Relaxed structures from a DFT study of the aqueous cleavage of the Zn-O bond of Zn(OH)(H2O)2-OSn(OH)3 (a cluster model of an oxide of In, Ga, Zn or Sn, such as IGZO or ITO) by water; 3 further explicit waters, hydrolysis

They can include metastable forms and fragments. Learned potentials proposed many of the starting structures.

The reactants' complex (16 H, 11 O, 1 Sn and 1 Zn atoms, singlet), relaxed in B3LYP-D4 in a continuum of water:
29
pbc="F F F"
O 1.728 2.492 -2.133
Sn 1.71 1.186 -0.614
O 3.507 1.95 -0.034
O 2.358 -0.719 -0.804
O -0.194 0.495 -1.208
Zn -1.6 -0.462 -0.159
O -2.327 -2.123 -0.745
O -0.653 -0.595 1.642
O 0.771 1.633 1.137
O 1.177 -2.41 1.021
O -0.487 -3.988 -0.497
O -2.955 1.044 0.113
O -1.512 3.068 0.96
H 0.896 2.451 -2.632
H 3.845 1.479 0.743
H 3.323 -0.757 -0.707
H -2.691 -2.057 -1.64
H -0.125 0.244 1.687
H 0.04 -1.314 1.522
H -3.655 0.849 0.755
H 1.394 2.015 1.777
H 0.63 -3.041 0.49
H 1.64 -1.849 0.351
H -0.889 -4.725 -0.013
H -1.226 -3.313 -0.619
H -0.195 0.223 -2.139
H -2.48 1.869 0.445
H -0.635 2.605 1.022
H -1.394 3.75 0.281

The products' complex (16 H, 11 O, 1 Sn and 1 Zn atoms, singlet), relaxed in B3LYP-D4 in a continuum of water:
29
pbc="F F F"
O -0.035 -1.936 -1.928
Sn 1.462 -0.585 -1.499
O 2.682 0.89 -0.726
O 2.718 -1.028 -2.998
O 0.106 0.88 -1.892
Zn -0.175 1.166 1.948
O -0.875 1.697 3.633
O -1.03 1.899 0.267
O 1.805 -1.59 0.24
O -3.407 0.696 -0.104
O -2.013 -1.663 -0.135
O -0.246 -0.856 1.757
O 1.76 1.688 1.568
H 0.285 -2.85 -1.863
H 2.761 1.647 -1.327
H 2.331 -1.701 -3.583
H -0.897 2.661 3.706
H -1.961 1.556 0.178
H -0.565 1.553 -0.554
H -0.988 -1.157 1.169
H 2.611 -1.258 0.667
H -3.005 -0.206 -0.136
H -3.992 0.687 0.669
H -1.317 -1.802 -0.842
H -2.467 -2.513 -0.032
H -0.653 0.52 -2.38
H 0.571 -1.182 1.276
H 2.392 1.405 2.247
H 2.141 1.385 0.675
